Relaxed structures: Immm Nb3B4(001) on R-3 MgPSe3(0001)

10 cells of Nb3B4(001) on 3 of MgPSe3(0001), with [100] along [1-210]; the film is strained by +1.8% and +0.7% in the plane and −0.4% along its normal. The learned potential PET-MAD placed the film on the substrate, for up to three pairs of terminations. DFT then relaxed up to 6 Å on each side of the interface, with the rest of the substrate held and the rest of the film rigid, and the same atoms of each slab alone.

The interface (80 B, 18 Mg, 60 Nb, 18 P and 54 Se atoms), relaxed in r2SCAN+rVV10:
230
Lattice="6.3918 0 0 -3.1959 16.6064 0 0 0 44.8" pbc="T T F"
Se 4.251 0.018 6.785
Se 1.085 1.837 6.785
Se 4.244 3.675 6.786
Se 1.055 5.553 6.785
Se 4.281 7.373 6.785
Se 1.048 9.21 6.786
Se 4.251 11.089 6.785
Se 1.085 12.908 6.785
Se -2.148 14.746 6.786
P 3.195 1.844 7.388
P -0.001 7.38 7.388
P 3.195 12.915 7.388
Mg 6.388 0.001 8.509
Mg -0.004 3.691 8.492
Mg 3.192 5.537 8.509
Mg 3.192 9.227 8.492
Mg -0.004 11.072 8.509
Mg -0.004 14.762 8.492
P 3.195 1.847 9.601
P -0.001 7.382 9.601
P 3.195 12.918 9.601
Se 2.148 0.017 10.207
Se 5.304 1.856 10.21
Se 2.131 3.669 10.206
Se -1.048 5.552 10.207
Se 2.108 7.391 10.21
Se -1.065 9.204 10.206
Se 2.148 11.088 10.207
Se -1.088 12.927 10.21
Se 2.131 14.739 10.206
Se 1.035 1.837 13.494
Se 4.269 3.72 13.494
Se 1.087 5.513 13.494
Se 4.231 7.373 13.494
Se 1.073 9.256 13.494
Se -2.109 11.049 13.494
Se 1.035 12.908 13.494
Se -2.122 14.791 13.494
Se 1.087 16.584 13.494
P 0 0 14.098
P 3.196 5.535 14.098
P 0 11.071 14.098
Mg 3.196 1.845 15.18
Mg 0 3.69 15.23
Mg 0 7.381 15.18
Mg 3.196 9.226 15.23
Mg 3.196 12.916 15.18
Mg 0 14.761 15.23
P 0 0 16.313
P 3.196 5.535 16.313
P 0 11.071 16.313
Se 2.109 0.022 16.917
Se 5.318 1.815 16.917
Se 2.161 3.698 16.917
Se 5.305 5.558 16.917
Se 2.122 7.351 16.917
Se -1.035 9.234 16.917
Se 2.109 11.093 16.917
Se -1.073 12.886 16.917
Se 2.161 14.769 16.917
Se 1.032 2.08 20.111
Se 4.304 7.42 20.108
Se -2.107 11.015 20.108
Se 1.007 16.365 20.119
Se 4.478 3.789 20.176
Se 1.035 9.205 20.229
Se -1.923 14.629 20.18
Se 0.975 5.564 20.41
Se 0.974 12.872 20.41
P 3.168 9.212 20.761
Mg 3.275 1.846 21.25
Mg -3.119 16.601 21.219
P 0.029 3.716 21.366
P 0.02 14.714 21.369
Mg 3.216 5.533 21.623
Mg 3.207 12.89 21.63
Mg -0.028 7.423 21.935
Mg -0.036 11.001 21.919
P 3.862 9.211 22.798
Se 3.041 7.335 23.73
Se 3.034 11.079 23.736
Se 6.283 0.436 23.804
Se 3.085 1.342 23.813
Se 3.057 4.102 23.765
Se 3.058 14.305 23.775
Se -0.155 5.923 24.267
Se 0.032 9.2 24.259
Se -0.157 12.479 24.266
P -0.108 2.678 24.704
P -0.106 15.721 24.707
Nb 1.483 0.895 25.884
Nb 4.686 0.899 25.885
Nb 1.497 4.253 25.909
Nb 4.677 4.252 25.901
Nb 1.445 7.541 25.914
Nb 4.739 7.526 25.895
Nb -1.655 10.878 25.896
Nb 1.445 10.863 25.915
Nb 1.496 14.148 25.912
Nb -1.714 14.151 25.902
B 3.092 5.917 26.718
B 3.091 9.202 26.704
B 3.093 12.486 26.72
B -0.109 2.612 26.776
B 3.087 2.559 26.755
B -0.109 15.791 26.776
B 3.086 15.844 26.755
B -0.105 5.891 26.864
B -0.107 9.201 26.857
B -0.105 12.512 26.865
B 1.493 2.567 27.623
B 4.681 2.568 27.624
B 1.492 5.896 27.645
B 4.687 5.895 27.641
B -1.708 9.201 27.618
B 1.498 9.202 27.627
B -1.704 12.506 27.643
B 1.492 12.507 27.647
B -1.711 15.835 27.625
B 1.494 15.837 27.624
Nb 3.088 0.871 28.55
Nb 3.088 4.231 28.519
Nb 3.09 7.539 28.511
Nb 3.091 10.864 28.512
Nb 3.09 14.172 28.519
Nb -0.108 0.927 28.551
Nb -0.108 4.243 28.59
Nb -0.107 7.545 28.597
Nb -0.107 10.857 28.597
Nb -0.109 14.159 28.592
B 1.491 2.561 29.449
B 4.685 2.561 29.448
B -1.706 15.842 29.449
B 1.491 15.842 29.449
B 1.496 5.886 29.46
B 4.683 5.886 29.459
B -1.714 9.201 29.455
B 1.502 9.201 29.456
B -1.708 12.516 29.46
B 1.496 12.517 29.46
B -0.107 2.559 30.42
B 3.089 2.559 30.399
B -0.107 5.883 30.423
B 3.089 5.882 30.414
B -0.107 9.201 30.428
B 3.09 9.201 30.405
B -0.107 12.519 30.424
B 3.089 12.521 30.415
B -0.107 15.845 30.421
B 3.089 15.844 30.4
Nb 1.491 0.898 31.151
Nb 4.687 0.898 31.151
Nb 1.491 4.22 31.151
Nb 4.687 4.22 31.151
Nb 1.491 7.541 31.151
Nb 4.687 7.541 31.151
Nb -1.705 10.862 31.151
Nb 1.491 10.862 31.151
Nb -1.705 14.183 31.151
Nb 1.491 14.183 31.151
Nb -0.107 2.559 32.975
Nb 3.089 2.559 32.975
Nb -0.107 5.88 32.975
Nb 3.089 5.88 32.975
Nb -0.107 9.201 32.975
Nb 3.089 9.201 32.975
Nb -0.107 12.523 32.975
Nb 3.089 12.523 32.975
Nb -0.107 15.844 32.975
Nb 3.089 15.844 32.975
B 1.49 0.898 33.699
B 4.685 0.898 33.699
B 1.49 4.22 33.699
B 4.685 4.22 33.699
B 1.489 7.541 33.699
B 4.685 7.541 33.699
B -1.706 10.862 33.699
B 1.489 10.862 33.699
B -1.706 14.183 33.699
B 1.49 14.183 33.699
B -0.11 0.897 34.652
B 3.086 0.897 34.652
B -0.11 4.219 34.652
B 3.086 4.219 34.652
B -0.11 7.54 34.652
B 3.086 7.54 34.652
B -0.11 10.861 34.652
B 3.086 10.861 34.652
B -0.11 14.182 34.652
B 3.086 14.182 34.652
Nb 1.488 2.557 35.551
Nb 4.683 2.557 35.551
Nb 1.488 5.879 35.551
Nb 4.683 5.879 35.551
Nb -1.708 9.2 35.551
Nb 1.488 9.2 35.551
Nb -1.708 12.521 35.551
Nb 1.488 12.521 35.551
Nb -1.708 15.842 35.551
Nb 1.488 15.842 35.551
B -0.11 0.896 36.442
B 3.086 0.896 36.442
B -0.11 4.218 36.442
B 3.086 4.218 36.442
B -0.11 7.539 36.442
B 3.086 7.539 36.442
B -0.11 10.86 36.442
B 3.086 10.86 36.442
B -0.11 14.182 36.442
B 3.086 14.182 36.442
B 1.489 0.894 37.384
B 4.685 0.894 37.384
B 1.489 4.215 37.384
B 4.685 4.215 37.384
B 1.489 7.537 37.384
B 4.685 7.537 37.384
B -1.707 10.858 37.384
B 1.489 10.858 37.384
B -1.707 14.179 37.384
B 1.489 14.179 37.384
Nb -0.109 2.558 38.075
Nb 3.087 2.558 38.075
Nb -0.109 5.879 38.075
Nb 3.087 5.879 38.075
Nb -0.109 9.2 38.075
Nb 3.087 9.2 38.075
Nb -0.109 12.522 38.075
Nb 3.087 12.522 38.075
Nb -0.109 15.843 38.075
Nb 3.087 15.843 38.075

The strained slab of Immm Nb3B4(001) alone (80 B and 60 Nb atoms), relaxed in r2SCAN+rVV10:
140
Lattice="6.3918 0 0 -3.1959 16.6064 0 0 0 25.6" pbc="T T F"
Nb 1.504 0.899 6.772
Nb 4.699 0.899 6.772
Nb 1.504 4.22 6.772
Nb 4.699 4.22 6.772
Nb 1.504 7.541 6.772
Nb 4.7 7.541 6.772
Nb -1.692 10.862 6.772
Nb 1.503 10.862 6.772
Nb -1.692 14.184 6.772
Nb 1.503 14.184 6.772
B -0.094 2.559 7.449
B 3.102 2.559 7.449
B -0.094 5.88 7.449
B 3.102 5.88 7.449
B -0.094 9.201 7.449
B 3.102 9.201 7.449
B -0.094 12.523 7.449
B 3.102 12.523 7.449
B -0.094 15.844 7.449
B 3.102 15.844 7.449
B 1.504 2.559 8.366
B 4.699 2.559 8.366
B 1.504 5.88 8.366
B 4.699 5.88 8.366
B -1.692 9.202 8.366
B 1.504 9.202 8.366
B -1.692 12.523 8.366
B 1.504 12.523 8.366
B -1.692 15.844 8.366
B 1.503 15.844 8.366
Nb -0.095 0.898 9.298
Nb 3.101 0.898 9.298
Nb -0.095 4.22 9.298
Nb 3.101 4.22 9.298
Nb -0.094 7.541 9.298
Nb 3.101 7.541 9.298
Nb -0.094 10.862 9.298
Nb 3.101 10.862 9.298
Nb -0.094 14.183 9.298
Nb 3.101 14.183 9.298
B 1.504 2.559 10.196
B 4.699 2.559 10.196
B 1.504 5.88 10.196
B 4.699 5.88 10.196
B -1.692 9.202 10.196
B 1.504 9.202 10.196
B -1.692 12.523 10.196
B 1.503 12.523 10.196
B -1.692 15.844 10.196
B 1.503 15.844 10.196
B -0.094 2.559 11.155
B 3.101 2.559 11.155
B -0.094 5.88 11.155
B 3.102 5.88 11.155
B -0.094 9.202 11.155
B 3.102 9.202 11.155
B -0.094 12.523 11.155
B 3.102 12.523 11.155
B -0.094 15.844 11.155
B 3.101 15.844 11.155
Nb 1.504 0.898 11.888
Nb 4.699 0.898 11.888
Nb 1.504 4.22 11.888
Nb 4.699 4.22 11.888
Nb 1.504 7.541 11.888
Nb 4.699 7.541 11.888
Nb -1.692 10.862 11.888
Nb 1.503 10.862 11.888
Nb -1.692 14.183 11.888
Nb 1.504 14.183 11.888
Nb -0.094 2.559 13.712
Nb 3.102 2.559 13.712
Nb -0.094 5.88 13.712
Nb 3.102 5.88 13.712
Nb -0.094 9.202 13.712
Nb 3.102 9.202 13.712
Nb -0.094 12.523 13.712
Nb 3.101 12.523 13.712
Nb -0.094 15.844 13.712
Nb 3.101 15.844 13.712
B 1.502 0.898 14.435
B 4.698 0.898 14.435
B 1.502 4.22 14.435
B 4.698 4.22 14.435
B 1.502 7.541 14.435
B 4.698 7.541 14.435
B -1.694 10.862 14.435
B 1.502 10.862 14.435
B -1.694 14.184 14.435
B 1.502 14.184 14.435
B -0.097 0.897 15.389
B 3.098 0.897 15.389
B -0.097 4.219 15.389
B 3.099 4.219 15.389
B -0.097 7.54 15.389
B 3.099 7.54 15.389
B -0.097 10.861 15.389
B 3.098 10.861 15.389
B -0.097 14.182 15.389
B 3.098 14.182 15.389
Nb 1.5 2.557 16.287
Nb 4.696 2.557 16.287
Nb 1.5 5.879 16.287
Nb 4.696 5.879 16.287
Nb -1.696 9.2 16.287
Nb 1.5 9.2 16.287
Nb -1.696 12.521 16.287
Nb 1.5 12.521 16.287
Nb -1.696 15.842 16.287
Nb 1.5 15.842 16.287
B -0.097 0.897 17.178
B 3.099 0.897 17.178
B -0.097 4.218 17.178
B 3.099 4.218 17.178
B -0.097 7.539 17.178
B 3.099 7.539 17.178
B -0.097 10.86 17.178
B 3.099 10.86 17.178
B -0.097 14.182 17.178
B 3.099 14.182 17.178
B 1.502 0.894 18.12
B 4.698 0.894 18.12
B 1.502 4.215 18.12
B 4.698 4.215 18.12
B 1.502 7.537 18.12
B 4.698 7.537 18.12
B -1.694 10.858 18.12
B 1.502 10.858 18.12
B -1.694 14.179 18.12
B 1.502 14.179 18.12
Nb -0.096 2.558 18.811
Nb 3.1 2.558 18.811
Nb -0.096 5.879 18.811
Nb 3.1 5.879 18.811
Nb -0.096 9.2 18.811
Nb 3.1 9.2 18.811
Nb -0.096 12.522 18.811
Nb 3.1 12.522 18.811
Nb -0.096 15.843 18.811
Nb 3.1 15.843 18.811
